Relaxed crystal structures

LiNiSi2 (Fm-3m), relaxed in PBE:
{"group": "Fm-3m", "cell": {"a": 5.806}, "sites": [["Li", "4a", 0, 0, 0], ["Si", "8c", 0.25, 0.25, 0.25], ["Ni", "4b", 0.5, 0.5, 0.5]]}
